Relaxed surfaces of ScTiN2 (C2/m)

Miller indices refer to the conventional cell with roughly a = 10.2 Å, b = 3.1 Å, c = 5.4 Å, beta = 100.0°. A slab's termination, or an adsorbate's site, needn't be the most stable one. Unless it was free, the lattice is the bulk crystal's, which may come from another functional.

A (31-1) slab (20 N, 10 Sc and 10 Ti atoms), relaxed in r2SCAN:
40
Lattice="6.1641 0 0 -3.0813 6.1487 0 0 0 23.6998" pbc="T T F"
N 0.021 0.014 7.474
Sc 4.647 1.517 7.483
N 0.087 3.091 7.534
N 2.979 3.074 7.467
Sc -1.538 4.637 7.49
N 0.021 6.134 7.515
Ti 1.566 1.566 7.69
Ti 1.504 4.589 7.661
N 4.641 1.54 9.63
N 1.492 4.61 9.622
Ti 3.058 0.021 9.672
N 1.553 1.551 9.679
Ti 0.018 3.065 9.704
Sc 3.131 3.087 9.694
N -1.455 4.619 9.667
Sc -3.064 6.142 9.691
N 3.024 0.002 11.819
Ti 1.56 1.533 11.781
N 0.012 3.079 11.85
N 3.094 3.079 11.85
Sc 1.529 4.624 11.837
N 0.08 0.007 11.88
Sc 4.658 1.533 11.863
Ti -1.537 4.625 11.919
Sc 3.087 0.016 14.009
N 1.478 1.538 14.033
Ti 0.005 3.092 13.996
Sc 3.056 3.07 14.006
N -1.53 4.606 14.02
Ti -3.035 6.136 14.028
N 4.695 1.547 14.077
N 1.547 4.617 14.07
Ti 4.683 1.568 16.038
Ti -1.543 4.591 16.01
N 0.002 0.023 16.185
Sc 1.561 1.52 16.21
N -0.064 3.066 16.166
N 3.208 3.084 16.233
Sc 1.54 4.64 16.217
N 0.003 6.143 16.225

A (101) slab (20 N, 10 Sc and 10 Ti atoms), relaxed in r2SCAN:
40
Lattice="3.0763 0 0 0 12.319 0 0 0 23.7131" pbc="T T F"
Sc 1.538 1.531 7.5
N 0 3.108 7.492
Sc 1.538 4.684 7.502
N 0 6.299 7.537
N 0 9.248 7.536
N 0 12.21 7.473
Ti 1.538 7.761 7.692
Ti 1.538 10.749 7.686
N 1.538 4.647 9.625
N 1.538 7.671 9.647
Sc 0 0.064 9.703
N 1.538 1.632 9.658
Ti 0 3.138 9.661
Ti 0 6.137 9.691
N 1.538 10.807 9.666
Sc 0 9.259 9.761
Ti 1.538 1.539 11.826
N 0 3.047 11.766
Sc 1.538 4.644 11.826
N 0 0.031 11.857
N 0 6.19 11.857
Sc 1.538 7.737 11.887
N 0 9.333 11.947
Ti 1.538 10.842 11.888
N 1.538 1.573 14.047
Sc 0 3.122 13.952
Ti 0 6.244 14.022
Sc 0 12.316 14.01
N 1.538 4.71 14.066
N 1.538 7.734 14.088
Ti 0 9.243 14.052
N 1.538 10.749 14.055
Ti 1.538 1.632 16.027
Ti 1.538 4.619 16.021
N 0 0.171 16.24
N 0 3.133 16.177
N 0 6.082 16.176
Sc 1.538 7.696 16.211
N 0 9.272 16.221
Sc 1.538 10.85 16.213
